Relaxed structures from a DFT study of these cases:
- HfI4 adsorbed on a full inhibitor layer of bis(dimethylamino)dimethylsilane (bound by SiMe2(NMe2)2 → SiC6H17N2* + ½ H2; 1.9 per nm²) on bare Ru(0001)
- the reaction HfI4 → HfI4* (between the inhibitors) at a full inhibitor layer of bis(dimethylamino)dimethylsilane (bound by SiMe2(NMe2)2 → SiC6H17N2* + ½ H2; 1.9 per nm²) on bare Ru(0001)
- the reaction [C6H17N2Si]* + HfI4 → I* + [C6H17N2Si]HfI3* at a full inhibitor layer of bis(dimethylamino)dimethylsilane (bound by SiMe2(NMe2)2 → SiC6H17N2* + ½ H2; 1.9 per nm²) on bare Ru(0001)
- HfI4 adsorbed on a full inhibitor layer of bis(dimethylamino)dimethylsilane (bound by SiMe2(NMe2)2 → SiC6H17N2* + ½ H2; 1.9 per nm²), less one molecule per cell, on bare Ru(0001)
- the reaction HfI4 → HfI3* + I* at a full inhibitor layer of bis(dimethylamino)dimethylsilane (bound by SiMe2(NMe2)2 → SiC6H17N2* + ½ H2; 1.9 per nm²), less one molecule per cell, on bare Ru(0001)

They can include metastable forms and reference structures, such as a clean host or a free molecule. Learned potentials proposed many of the starting structures, and made any amorphous part.

A slab (C18H51N6Ru100Si3), relaxed in r2SCAN+rVV10 with the first 50 atoms held:
178
Lattice="13.485 0 0 -6.7425 11.6784 0 0 0 25" pbc="T T F"
Ru 0 1.557 6
Ru 2.697 1.557 6
Ru 5.394 1.557 6
Ru 8.091 1.557 6
Ru 10.788 1.557 6
Ru -1.349 3.893 6
Ru 1.348 3.893 6
Ru 4.045 3.893 6
Ru 6.742 3.893 6
Ru 9.439 3.893 6
Ru -2.697 6.229 6
Ru 0 6.229 6
Ru 2.697 6.229 6
Ru 5.394 6.229 6
Ru 8.091 6.229 6
Ru -4.046 8.564 6
Ru -1.349 8.564 6
Ru 1.348 8.564 6
Ru 4.045 8.564 6
Ru 6.742 8.564 6
Ru -5.394 10.9 6
Ru -2.697 10.9 6
Ru 0 10.9 6
Ru 2.697 10.9 6
Ru 5.394 10.9 6
Ru 1.348 0.779 8.126
Ru 4.045 0.779 8.126
Ru 6.742 0.779 8.126
Ru 9.439 0.779 8.126
Ru 12.136 0.779 8.126
Ru 0 3.114 8.126
Ru 2.697 3.114 8.126
Ru 5.394 3.114 8.126
Ru 8.091 3.114 8.126
Ru 10.788 3.114 8.126
Ru -1.349 5.45 8.126
Ru 1.348 5.45 8.126
Ru 4.045 5.45 8.126
Ru 6.742 5.45 8.126
Ru 9.439 5.45 8.126
Ru -2.697 7.786 8.126
Ru 0 7.786 8.126
Ru 2.697 7.786 8.126
Ru 5.394 7.786 8.126
Ru 8.091 7.786 8.126
Ru -4.046 10.121 8.126
Ru -1.349 10.121 8.126
Ru 1.348 10.121 8.126
Ru 4.045 10.121 8.126
Ru 6.742 10.121 8.126
Ru 5.395 1.561 10.25
Ru 10.796 1.557 10.241
Ru 4.068 3.887 10.223
Ru 6.74 3.897 10.247
Ru 9.444 3.891 10.241
Ru -2.694 6.238 10.247
Ru 0 6.229 10.246
Ru 5.398 6.232 10.247
Ru 4.043 8.572 10.249
Ru -2.704 10.905 10.247
Ru -0.003 10.907 10.243
Ru 2.699 10.899 10.247
Ru -0.012 1.554 10.268
Ru 2.699 1.562 10.258
Ru 8.085 1.558 10.253
Ru -1.342 3.877 10.259
Ru 1.351 3.893 10.265
Ru 2.688 6.232 10.258
Ru 8.09 6.238 10.252
Ru -4.04 8.57 10.254
Ru -1.348 8.557 10.255
Ru 1.343 8.556 10.265
Ru 6.744 8.571 10.254
Ru -5.394 10.898 10.261
Ru 5.394 10.905 10.26
Ru 1.371 0.745 12.293
Ru 4.031 0.754 12.292
Ru 6.717 0.825 12.3
Ru 9.424 0.782 12.285
Ru 2.749 3.133 12.296
Ru 8.067 3.139 12.287
Ru 10.783 3.175 12.3
Ru -1.331 5.455 12.295
Ru 1.326 5.493 12.289
Ru 4.054 5.459 12.311
Ru 6.776 5.489 12.287
Ru 9.403 5.474 12.282
Ru -2.735 7.774 12.303
Ru 2.734 7.773 12.308
Ru 5.4 7.805 12.294
Ru 8.093 7.799 12.311
Ru -4.052 10.127 12.31
Ru -1.351 10.124 12.316
Ru 1.342 10.108 12.309
Ru 4.058 10.08 12.28
Ru 6.753 10.101 12.303
Ru 12.091 0.759 12.384
Ru 0.052 3.112 12.371
Ru 5.407 3.133 12.397
Ru 0.003 7.836 12.388
C 4.253 3.918 14.035
C -0.01 9.259 14.033
H 3.233 3.445 14.206
H 4.037 5.042 14.196
H 0.904 9.933 14.237
H -0.89 10.004 14.186
H 9.604 1.498 14.296
C 10.983 3.852 14.311
H 6.967 0.978 14.404
H -1.864 4.759 14.418
H 0.882 0.914 14.458
H 8.167 3.122 14.467
H 3.096 11.383 14.486
N 11.612 0.852 14.653
N 0.198 2.912 14.654
H 2.433 8.196 14.654
C 10.153 0.699 14.837
H 2.133 2.098 14.837
H 10.046 4.106 14.811
H 5.48 6.318 14.857
C 1.105 1.821 15.041
H 1.647 4.425 14.963
Si 11.997 2.557 15.117
H 5.018 10.487 15.105
H -0.005 4.982 15.153
H -1.771 6.595 15.194
C 0.661 4.142 15.341
H -2.653 8.101 15.266
H 6.534 11.34 15.296
C 5.464 11.426 15.447
C 6.614 1.176 15.458
C 7.812 3.231 15.527
H 2.958 6.712 15.47
H 5.646 0.692 15.563
C 2.45 7.673 15.621
N 6.556 2.581 15.727
Si 5.084 3.51 15.694
H 7.749 4.302 15.723
Si -0.247 8.459 15.732
C -1.859 7.524 15.757
H 9.858 0.78 15.893
C 5.804 6.252 15.899
H 6.895 6.401 15.903
H 7.344 0.669 16.101
H 1.018 1.573 16.109
N 1.114 7.477 16.129
H 3.65 1.538 16.248
H 8.594 2.791 16.161
H 3.083 8.272 16.301
H 0.733 3.97 16.422
H 5.355 7.094 16.442
N 5.42 4.994 16.51
H 5.249 11.553 16.516
C 3.915 2.48 16.732
H -2.449 10.006 16.697
H -2.193 7.297 16.773
H 2.992 3.023 16.941
C 11.888 2.619 16.995
N -0.392 9.673 16.97
H 10.926 2.232 17.343
H -1.537 3.658 17.327
H 1.68 5.854 17.332
C 1.119 6.794 17.408
H 1.659 9.712 17.394
C -1.656 10.215 17.417
H -0.815 2.055 17.51
H -1.597 11.306 17.534
H 4.387 2.228 17.685
H 0.101 6.558 17.728
C 0.717 10.084 17.799
C 5.884 4.923 17.884
H 0.786 11.179 17.865
H 6.981 5.007 17.952
H 1.594 7.389 18.203
H 5.593 3.984 18.353
H -1.963 9.802 18.39
H 5.456 5.745 18.472
H 0.621 9.709 18.83

A slab (C18H51HfI4N6Ru100Si3), relaxed in r2SCAN+rVV10 with the first 50 atoms held:
183
Lattice="13.485 0 0 -6.7425 11.6784 0 0 0 30" pbc="T T F"
Ru 0 1.557 6
Ru 2.697 1.557 6
Ru 5.394 1.557 6
Ru 8.091 1.557 6
Ru 10.788 1.557 6
Ru -1.349 3.893 6
Ru 1.348 3.893 6
Ru 4.045 3.893 6
Ru 6.742 3.893 6
Ru 9.439 3.893 6
Ru -2.697 6.229 6
Ru 0 6.229 6
Ru 2.697 6.229 6
Ru 5.394 6.229 6
Ru 8.091 6.229 6
Ru -4.046 8.564 6
Ru -1.349 8.564 6
Ru 1.348 8.564 6
Ru 4.045 8.564 6
Ru 6.742 8.564 6
Ru -5.394 10.9 6
Ru -2.697 10.9 6
Ru 0 10.9 6
Ru 2.697 10.9 6
Ru 5.394 10.9 6
Ru 1.348 0.779 8.126
Ru 4.045 0.779 8.126
Ru 6.742 0.779 8.126
Ru 9.439 0.779 8.126
Ru 12.136 0.779 8.126
Ru 0 3.114 8.126
Ru 2.697 3.114 8.126
Ru 5.394 3.114 8.126
Ru 8.091 3.114 8.126
Ru 10.788 3.114 8.126
Ru -1.349 5.45 8.126
Ru 1.348 5.45 8.126
Ru 4.045 5.45 8.126
Ru 6.742 5.45 8.126
Ru 9.439 5.45 8.126
Ru -2.697 7.786 8.126
Ru 0 7.786 8.126
Ru 2.697 7.786 8.126
Ru 5.394 7.786 8.126
Ru 8.091 7.786 8.126
Ru -4.046 10.121 8.126
Ru -1.349 10.121 8.126
Ru 1.348 10.121 8.126
Ru 4.045 10.121 8.126
Ru 6.742 10.121 8.126
Ru 8.088 1.555 10.245
Ru 10.792 1.553 10.226
Ru 8.09 6.215 10.217
Ru -1.349 8.562 10.228
Ru 6.753 8.575 10.239
Ru -2.689 10.908 10.224
Ru 0.01 10.9 10.237
Ru 5.384 10.908 10.219
Ru -0.011 1.559 10.279
Ru 2.699 1.562 10.255
Ru 5.396 1.565 10.252
Ru -1.335 3.879 10.261
Ru 1.349 3.889 10.276
Ru 4.054 3.893 10.276
Ru 6.729 3.895 10.26
Ru 9.445 3.88 10.251
Ru -2.692 6.235 10.259
Ru -0.01 6.236 10.271
Ru 2.711 6.216 10.256
Ru 5.387 6.207 10.263
Ru -4.048 8.574 10.251
Ru 1.333 8.565 10.256
Ru 4.045 8.569 10.253
Ru -5.4 10.898 10.26
Ru 2.691 10.896 10.256
Ru 6.749 0.744 12.257
Ru 1.371 0.771 12.301
Ru 4.036 0.8 12.273
Ru 9.438 0.77 12.284
Ru 12.104 0.777 12.344
Ru 2.72 3.089 12.291
Ru 8.087 3.094 12.276
Ru 10.801 3.156 12.294
Ru -1.365 5.41 12.324
Ru 1.347 5.464 12.296
Ru 6.757 5.464 12.295
Ru 9.426 5.452 12.273
Ru -2.646 7.789 12.293
Ru 2.67 7.793 12.29
Ru 5.376 7.793 12.275
Ru 8.116 7.778 12.331
Ru -1.309 10.124 12.283
Ru 1.337 10.145 12.286
Ru 4.037 10.106 12.308
Ru 6.75 10.196 12.335
Ru 0.063 3.074 12.397
Ru 5.402 3.075 12.399
Ru 4.072 5.403 12.401
Ru 0.049 7.772 12.377
Ru -4.04 10.16 12.384
C 1.183 7.223 14.138
H 9.603 1.739 14.242
H 7.662 2.14 14.178
C 11.1 4.069 14.192
H 1.415 6.129 14.247
H -1.655 4.931 14.286
H 2.206 7.698 14.284
Hf 7.903 9.366 14.459
H 5.884 0.693 14.576
H 0.529 0.769 14.592
C 4.249 5.401 14.587
I -2.589 9.651 14.614
H 2.985 11.655 14.613
H 1.981 1.778 14.722
N 0.176 2.845 14.711
H 10.199 4.441 14.688
H 4.894 6.268 14.739
I 8.114 6.424 14.651
I 4.966 9.009 14.668
H 1.639 9.844 14.661
N 5.768 2.788 14.798
H 4.262 1.296 14.928
H 7.62 3.818 14.861
H 1.815 4.14 14.95
C 9.996 0.985 14.951
N 11.446 1.118 15.028
C 7.222 2.811 14.952
H 3.265 5.698 14.966
C 0.953 1.655 15.08
H -1.897 6.883 15.093
C 5.32 1.434 15.161
Si -1.534 2.797 15.205
H 0.23 4.892 15.166
C 0.814 4 15.36
H 0.814 11.15 15.523
C 1.269 10.158 15.649
Si 4.898 4.105 15.711
Si 0.377 7.517 15.842
H 6.079 11.38 15.836
H 9.493 1.16 15.914
H 7.553 2.397 15.912
C -1.338 6.809 16.025
C 11.949 0.271 16.133
H 5.482 1.215 16.226
H 0.974 1.487 16.165
N 0.316 9.217 16.165
H 2.957 2.547 16.328
H -1.306 5.761 16.306
H 2.148 10.276 16.307
H 0.89 3.856 16.442
H 3.093 7.651 16.44
H 4.438 11.241 16.438
H 5.595 6.805 16.614
C 3.632 3.252 16.801
H -1.91 7.333 16.795
N 6.046 4.76 16.853
H 12.228 0.846 17.018
C -1.75 3.191 17.042
N 1.322 6.699 17.061
H -1.952 4.248 17.208
H 3.027 4.037 17.263
C 6.048 6.128 17.336
C 2.65 7.212 17.335
I -5.378 9.911 17.277
H 10.862 2.646 17.415
H -0.711 10.61 17.36
H 7.07 6.48 17.526
C -0.201 9.642 17.454
H 4.142 2.72 17.608
H 6.474 2.832 17.612
H -0.906 2.912 17.678
H 3.315 6.406 17.664
H -0.928 8.929 17.844
C 6.614 3.885 17.862
H 7.694 4.06 17.975
H -0.233 5.684 18.06
H 2.649 7.981 18.126
C 0.763 6.079 18.246
H 0.597 9.756 18.204
H 5.495 6.224 18.284
H 1.397 5.244 18.577
H 6.15 4.048 18.846
H 0.695 6.783 19.091

A slab (C18H51HfI4N6Ru100Si3), relaxed in r2SCAN+rVV10 with the first 50 atoms held:
183
Lattice="13.485 0 0 -6.7425 11.6784 0 0 0 30" pbc="T T F"
Ru 0 1.557 6
Ru 2.697 1.557 6
Ru 5.394 1.557 6
Ru 8.091 1.557 6
Ru 10.788 1.557 6
Ru -1.349 3.893 6
Ru 1.348 3.893 6
Ru 4.045 3.893 6
Ru 6.742 3.893 6
Ru 9.439 3.893 6
Ru -2.697 6.229 6
Ru 0 6.229 6
Ru 2.697 6.229 6
Ru 5.394 6.229 6
Ru 8.091 6.229 6
Ru -4.046 8.564 6
Ru -1.349 8.564 6
Ru 1.348 8.564 6
Ru 4.045 8.564 6
Ru 6.742 8.564 6
Ru -5.394 10.9 6
Ru -2.697 10.9 6
Ru 0 10.9 6
Ru 2.697 10.9 6
Ru 5.394 10.9 6
Ru 1.348 0.779 8.126
Ru 4.045 0.779 8.126
Ru 6.742 0.779 8.126
Ru 9.439 0.779 8.126
Ru 12.136 0.779 8.126
Ru 0 3.114 8.126
Ru 2.697 3.114 8.126
Ru 5.394 3.114 8.126
Ru 8.091 3.114 8.126
Ru 10.788 3.114 8.126
Ru -1.349 5.45 8.126
Ru 1.348 5.45 8.126
Ru 4.045 5.45 8.126
Ru 6.742 5.45 8.126
Ru 9.439 5.45 8.126
Ru -2.697 7.786 8.126
Ru 0 7.786 8.126
Ru 2.697 7.786 8.126
Ru 5.394 7.786 8.126
Ru 8.091 7.786 8.126
Ru -4.046 10.121 8.126
Ru -1.349 10.121 8.126
Ru 1.348 10.121 8.126
Ru 4.045 10.121 8.126
Ru 6.742 10.121 8.126
Ru 8.085 1.556 10.25
Ru 10.793 1.564 10.241
Ru 8.089 6.213 10.217
Ru -4.047 8.575 10.249
Ru -1.34 8.556 10.247
Ru 4.05 8.566 10.248
Ru 6.755 8.576 10.237
Ru -5.403 10.908 10.239
Ru -2.69 10.91 10.222
Ru 0.011 10.894 10.239
Ru 2.684 10.898 10.249
Ru 5.388 10.916 10.224
Ru -0.012 1.556 10.27
Ru 2.697 1.559 10.252
Ru 5.393 1.563 10.256
Ru -1.346 3.882 10.253
Ru 1.352 3.889 10.252
Ru 4.059 3.891 10.281
Ru 6.726 3.89 10.261
Ru 9.448 3.886 10.255
Ru -2.698 6.233 10.257
Ru -0.005 6.238 10.26
Ru 2.701 6.217 10.258
Ru 5.387 6.217 10.264
Ru 1.329 8.551 10.26
Ru 6.754 0.739 12.266
Ru 1.352 0.761 12.298
Ru 4.024 0.794 12.274
Ru 9.418 0.766 12.281
Ru 0.027 3.114 12.347
Ru 2.713 3.089 12.286
Ru 8.083 3.098 12.273
Ru 10.779 3.176 12.315
Ru 1.351 5.442 12.273
Ru -1.339 5.47 12.277
Ru 6.75 5.456 12.293
Ru 9.428 5.453 12.289
Ru -2.654 7.779 12.298
Ru 2.72 7.782 12.283
Ru 5.395 7.81 12.301
Ru 8.112 7.775 12.337
Ru -1.321 10.132 12.28
Ru 1.332 10.133 12.278
Ru 4.041 10.119 12.283
Ru 6.726 10.188 12.323
Ru 12.096 0.791 12.39
Ru 5.41 3.064 12.397
Ru 4.056 5.38 12.389
Ru 0.012 7.76 12.438
Ru -4.059 10.167 12.38
H 7.788 2.285 14.206
H 9.604 1.354 14.282
C 10.717 3.724 14.393
Hf 7.87 9.371 14.404
H 6.086 0.617 14.59
H 1.127 1.253 14.575
N 0.108 3.117 14.566
H -2.53 4.772 14.611
H 1.352 4.812 14.62
C 4.152 5.193 14.569
I 8.001 6.372 14.626
H 1.408 7.123 14.623
C 0.556 7.816 14.577
I 4.103 8.639 14.551
H 1.015 8.817 14.609
I -2.638 9.709 14.605
N 11.643 0.956 14.744
H 2.151 2.686 14.739
H 4.827 6.042 14.712
H 4.404 1.126 14.816
H 9.733 3.556 14.838
H -0.376 5.177 14.788
H 3.221 11.341 14.793
N 5.825 2.7 14.851
H 3.176 5.526 14.937
C 10.201 0.711 14.958
C 1.191 2.248 15.036
C 5.433 1.316 15.138
C 7.269 2.795 15.053
H 7.589 3.825 15.143
C 0.408 4.473 15.072
Si -1.518 2.659 15.161
H 5.612 10.717 15.215
H -2.329 6.738 15.266
C 12.367 0.04 15.642
Si 4.84 3.949 15.73
H -0.089 0.343 15.783
H 7.599 2.247 15.946
H 9.888 0.977 15.98
H 1.178 2.145 16.128
H 5.518 1.074 16.208
H 0.532 4.496 16.16
Si -0.285 7.682 16.247
C -1.958 6.828 16.29
H 1.512 9.812 16.273
H 2.568 7.047 16.382
H 3.285 2.046 16.517
H 5.294 6.731 16.55
H 5.155 11.667 16.632
H -1.859 5.819 16.694
H 0.485 11.193 16.68
C 3.64 3.019 16.849
N 5.923 4.739 16.845
H -2.736 7.337 16.861
N -0.443 9.307 16.886
C -1.469 2.758 17.039
H 2.767 3.648 17.039
C 0.731 10.156 16.953
C 5.753 6.103 17.313
N 0.717 6.705 17.309
I 7.851 9.624 17.266
H -1.353 3.794 17.364
C 2.155 6.847 17.369
H -0.673 2.171 17.503
H 11.068 2.404 17.456
H 6.523 2.873 17.641
H 6.721 6.551 17.566
H 2.619 5.923 17.743
H -1.742 10.747 17.702
H 4.133 2.865 17.813
H -2.318 9.091 17.829
C 6.564 3.939 17.874
C -1.423 9.709 17.875
H 7.621 4.216 17.987
H 2.481 7.66 18.04
H 1.16 10.178 17.968
H 5.124 6.152 18.216
H -0.898 6.337 18.619
C 0.19 6.417 18.633
H 6.081 4.076 18.853
H -1.023 9.658 18.899
H 0.593 5.466 19.009
H 0.457 7.194 19.367

A slab (C18H51HfI4N6Ru100Si3), relaxed in r2SCAN+rVV10 with the first 50 atoms held:
183
Lattice="13.485 0 0 -6.7425 11.6784 0 0 0 30" pbc="T T F"
Ru 0 1.557 6
Ru 2.697 1.557 6
Ru 5.394 1.557 6
Ru 8.091 1.557 6
Ru 10.788 1.557 6
Ru -1.349 3.893 6
Ru 1.348 3.893 6
Ru 4.045 3.893 6
Ru 6.742 3.893 6
Ru 9.439 3.893 6
Ru -2.697 6.229 6
Ru 0 6.229 6
Ru 2.697 6.229 6
Ru 5.394 6.229 6
Ru 8.091 6.229 6
Ru -4.046 8.564 6
Ru -1.349 8.564 6
Ru 1.348 8.564 6
Ru 4.045 8.564 6
Ru 6.742 8.564 6
Ru -5.394 10.9 6
Ru -2.697 10.9 6
Ru 0 10.9 6
Ru 2.697 10.9 6
Ru 5.394 10.9 6
Ru 1.348 0.779 8.126
Ru 4.045 0.779 8.126
Ru 6.742 0.779 8.126
Ru 9.439 0.779 8.126
Ru 12.136 0.779 8.126
Ru 0 3.114 8.126
Ru 2.697 3.114 8.126
Ru 5.394 3.114 8.126
Ru 8.091 3.114 8.126
Ru 10.788 3.114 8.126
Ru -1.349 5.45 8.126
Ru 1.348 5.45 8.126
Ru 4.045 5.45 8.126
Ru 6.742 5.45 8.126
Ru 9.439 5.45 8.126
Ru -2.697 7.786 8.126
Ru 0 7.786 8.126
Ru 2.697 7.786 8.126
Ru 5.394 7.786 8.126
Ru 8.091 7.786 8.126
Ru -4.046 10.121 8.126
Ru -1.349 10.121 8.126
Ru 1.348 10.121 8.126
Ru 4.045 10.121 8.126
Ru 6.742 10.121 8.126
Ru 8.083 1.558 10.247
Ru 10.801 1.558 10.249
Ru -1.348 3.884 10.245
Ru 9.444 3.884 10.242
Ru 2.721 6.213 10.242
Ru 5.399 6.217 10.242
Ru 8.085 6.228 10.244
Ru -1.346 8.585 10.233
Ru -5.399 10.905 10.24
Ru -2.689 10.905 10.247
Ru -0.006 10.899 10.247
Ru 2.694 10.902 10.244
Ru -0.006 1.561 10.272
Ru 2.69 1.558 10.252
Ru 5.393 1.552 10.25
Ru 1.342 3.887 10.274
Ru 4.045 3.895 10.254
Ru 6.736 3.896 10.261
Ru -2.695 6.229 10.252
Ru 0.011 6.228 10.265
Ru -4.048 8.57 10.253
Ru 1.357 8.56 10.27
Ru 4.042 8.56 10.26
Ru 6.738 8.571 10.252
Ru 5.397 10.9 10.251
Ru 1.389 0.786 12.289
Ru 4.051 0.777 12.296
Ru 6.732 0.777 12.309
Ru 9.416 0.759 12.262
Ru 2.696 3.073 12.294
Ru 5.389 3.105 12.304
Ru 8.055 3.122 12.288
Ru 10.715 3.093 12.316
Ru -1.348 5.438 12.282
Ru 6.713 5.43 12.298
Ru 1.386 5.465 12.299
Ru 9.413 5.45 12.287
Ru -2.665 7.819 12.288
Ru -0.006 7.807 12.313
Ru 2.723 7.777 12.32
Ru 5.409 7.807 12.284
Ru 8.076 7.79 12.32
Ru 1.389 10.136 12.297
Ru 4.042 10.092 12.283
Ru 6.749 10.096 12.285
Ru -4.075 10.161 12.288
Ru 12.136 0.731 12.361
Ru -0.028 3.126 12.393
Ru 4.052 5.451 12.426
Ru -1.341 10.138 12.387
C -1.297 8.774 14.029
C 3.005 6.055 14.237
H -2.154 8.057 14.218
H -0.36 8.093 14.178
H -1.761 5.003 14.34
H 1.923 5.717 14.295
H 2.912 7.183 14.344
C 10.194 2.862 14.403
N 12.097 0.596 14.622
H 9.376 2.157 14.618
H 5.801 7.354 14.581
H -3.82 9.973 14.639
H 7.327 0.439 14.72
H 0.727 0.453 14.71
N -0.397 3.382 14.665
H 4.854 3.5 14.694
H -0.064 5.476 14.716
I 9.008 6.72 14.674
H 1.835 10.039 14.688
H 4.323 10.433 14.651
H 10.02 0.168 14.842
H 9.88 3.818 14.834
H 6.612 10.602 14.816
C -0.859 4.762 14.94
H 1.629 3.79 15.007
Si 11.753 2.28 15.142
C 4.247 11.431 15.115
C 6.587 11.653 15.137
H -3.92 11.654 15.185
H 3.827 2.178 15.253
H 6.528 5.168 15.343
H 1.17 2.154 15.407
C 0.837 3.187 15.444
H 4.564 8.263 15.523
C -3.782 10.618 15.53
C 4.453 3.015 15.592
C 5.439 7.618 15.598
C 1.491 9.84 15.729
C 6.99 0.205 15.756
H 1.418 8.756 15.826
Si -1.193 9.503 15.768
H 5.995 0.628 15.872
H -1.155 4.897 15.991
Si 3.49 5.6 15.99
H 6.288 8.19 16.04
N 0.224 10.465 16.002
H 13.372 0.006 16.236
H 5.297 2.599 16.16
H -4.639 10.341 16.162
N -2.543 10.447 16.235
H 4.305 11.31 16.205
H 7.683 0.713 16.444
N 3.7 3.957 16.395
C 6.253 5.436 16.37
N 5.123 6.403 16.388
H 2.275 10.197 16.41
H 0.687 3.48 16.491
H -0.209 7.368 16.666
H 7.163 5.892 16.806
H -1.963 7.429 16.827
H 5.977 4.555 16.941
C -1.047 8.021 16.911
C 11.733 2.253 17.026
H 1.336 5.918 17.137
H 2.235 7.43 17.087
C 2.333 6.354 17.237
H 4.127 0.547 17.374
H 10.859 1.696 17.374
H 2.634 2.445 17.394
H -1.851 3.266 17.425
H -0.869 1.803 17.486
C -2.516 11.139 17.508
C 3.229 3.338 17.623
H -0.936 8.329 17.955
H -1.574 10.955 18.028
H 4.072 3.017 18.248
H 2.614 4.017 18.21
Hf 5.788 7.356 18.212
H -3.339 10.81 18.158
H 2.658 6.202 18.269
I 8.355 8.151 18.482
I 4.273 9.484 18.832
I 5.32 5.518 20.111

A slab (C18H51HfI4N6Ru100Si3), relaxed in r2SCAN+rVV10 with the first 50 atoms held:
183
Lattice="13.485 0 0 -6.7425 11.6784 0 0 0 30" pbc="T T F"
Ru 0 1.557 6
Ru 2.697 1.557 6
Ru 5.394 1.557 6
Ru 8.091 1.557 6
Ru 10.788 1.557 6
Ru -1.349 3.893 6
Ru 1.348 3.893 6
Ru 4.045 3.893 6
Ru 6.742 3.893 6
Ru 9.439 3.893 6
Ru -2.697 6.229 6
Ru 0 6.229 6
Ru 2.697 6.229 6
Ru 5.394 6.229 6
Ru 8.091 6.229 6
Ru -4.046 8.564 6
Ru -1.349 8.564 6
Ru 1.348 8.564 6
Ru 4.045 8.564 6
Ru 6.742 8.564 6
Ru -5.394 10.9 6
Ru -2.697 10.9 6
Ru 0 10.9 6
Ru 2.697 10.9 6
Ru 5.394 10.9 6
Ru 1.348 0.779 8.126
Ru 4.045 0.779 8.126
Ru 6.742 0.779 8.126
Ru 9.439 0.779 8.126
Ru 12.136 0.779 8.126
Ru 0 3.114 8.126
Ru 2.697 3.114 8.126
Ru 5.394 3.114 8.126
Ru 8.091 3.114 8.126
Ru 10.788 3.114 8.126
Ru -1.349 5.45 8.126
Ru 1.348 5.45 8.126
Ru 4.045 5.45 8.126
Ru 6.742 5.45 8.126
Ru 9.439 5.45 8.126
Ru -2.697 7.786 8.126
Ru 0 7.786 8.126
Ru 2.697 7.786 8.126
Ru 5.394 7.786 8.126
Ru 8.091 7.786 8.126
Ru -4.046 10.121 8.126
Ru -1.349 10.121 8.126
Ru 1.348 10.121 8.126
Ru 4.045 10.121 8.126
Ru 6.742 10.121 8.126
Ru 8.087 1.553 10.248
Ru 4.043 3.893 10.246
Ru 6.738 3.893 10.249
Ru 9.446 3.878 10.24
Ru 2.717 6.221 10.239
Ru 5.398 6.219 10.234
Ru 8.083 6.226 10.243
Ru 6.742 8.57 10.246
Ru -5.393 10.903 10.24
Ru -2.704 10.898 10.235
Ru 2.698 10.903 10.246
Ru -0.002 1.562 10.269
Ru 2.69 1.564 10.254
Ru 5.394 1.551 10.254
Ru 10.801 1.56 10.256
Ru -1.35 3.884 10.253
Ru 1.348 3.888 10.271
Ru -2.688 6.227 10.256
Ru 0.004 6.227 10.262
Ru -4.042 8.577 10.259
Ru -1.352 8.58 10.266
Ru 1.356 8.559 10.257
Ru 4.04 8.569 10.256
Ru -0.016 10.901 10.256
Ru 5.399 10.901 10.254
Ru 1.384 0.779 12.284
Ru 4.046 0.784 12.312
Ru 6.744 0.824 12.299
Ru 9.414 0.763 12.269
Ru 2.71 3.084 12.293
Ru 5.391 3.106 12.294
Ru 8.05 3.114 12.289
Ru 10.728 3.093 12.332
Ru 6.712 5.426 12.278
Ru 9.415 5.43 12.277
Ru -1.338 5.454 12.289
Ru 1.377 5.461 12.29
Ru -2.709 7.783 12.32
Ru -0.017 7.804 12.315
Ru 2.739 7.774 12.323
Ru 5.414 7.81 12.276
Ru 8.072 7.79 12.31
Ru 1.339 10.136 12.325
Ru 4.052 10.099 12.282
Ru 6.752 10.095 12.28
Ru -4.053 10.152 12.299
Ru 12.158 0.734 12.361
Ru -0.003 3.131 12.391
Ru 4.047 5.466 12.395
Ru -1.303 10.118 12.387
C -0.105 9.441 14.054
C 3.008 6.181 14.172
H 2.836 7.327 14.246
H 0.019 8.309 14.226
H 0.959 9.839 14.236
H 1.958 5.774 14.278
C 10.333 2.909 14.449
H 3.839 0.694 14.503
H -1.592 4.984 14.492
I 9.387 6.878 14.547
H 5.583 7.173 14.5
N 12.183 0.601 14.617
H 10.103 0.182 14.742
H 0.815 0.41 14.725
H 9.501 2.232 14.688
N -0.235 3.354 14.693
H 4.419 10.446 14.653
H 4.737 3.493 14.83
H 0.101 5.448 14.781
H -4.177 10.182 14.771
H 6.666 10.581 14.801
H 10.052 3.876 14.878
H 5.997 4.718 14.937
H 7.897 0.146 15.016
C -0.673 4.726 15.043
H 1.78 3.814 15.051
C 4.312 11.455 15.081
C 6.656 11.629 15.135
H 1.415 2.113 15.182
Si 11.883 2.283 15.164
C 1.028 3.102 15.407
C 4.289 0.49 15.512
H 5.28 0.941 15.516
C 5.408 4.016 15.527
C 5.838 7.43 15.547
H 6.287 8.419 15.593
Si -0.932 9.883 15.717
H 6.643 6.703 15.809
C -3.738 10.201 15.796
N -2.419 10.77 15.811
Si 3.525 6.021 15.949
H -1.444 7.458 15.937
H 3.436 8.959 15.91
H 6.081 3.3 15.997
C 7.741 0.241 16.095
H -0.898 4.826 16.115
H 3.642 1.015 16.23
H -3.738 9.183 16.177
H 4.308 11.376 16.177
H 6.687 11.647 16.235
H 7.251 1.215 16.267
H -4.413 10.8 16.424
H 0.902 3.213 16.494
N 4.68 7.321 16.467
H 8.719 0.297 16.59
N 4.609 4.712 16.581
C -1.233 8.275 16.629
N 0.228 10.813 16.62
H 3.348 3.011 16.694
H 1.492 7.068 16.74
C 4.031 8.618 16.763
C 11.865 2.231 17.049
H 1.401 5.339 17.015
H 4.802 9.352 16.99
C 2.065 6.201 17.08
H -0.334 8.015 17.193
H -2.06 8.332 17.34
H 10.964 1.712 17.385
C 3.923 3.652 17.365
H -0.761 1.741 17.515
H -1.686 3.242 17.46
H 3.383 8.511 17.632
H 4.676 3.037 17.863
I 7.988 4.46 17.916
Hf 5.88 6.184 17.966
C -0.088 11.033 18.022
H 3.266 4.081 18.117
H 2.327 6.35 18.129
H 6.04 0.259 18.172
H -0.635 10.187 18.438
I 7.264 8.475 18.599
H 0.833 11.163 18.602
I 4.516 5.877 20.271
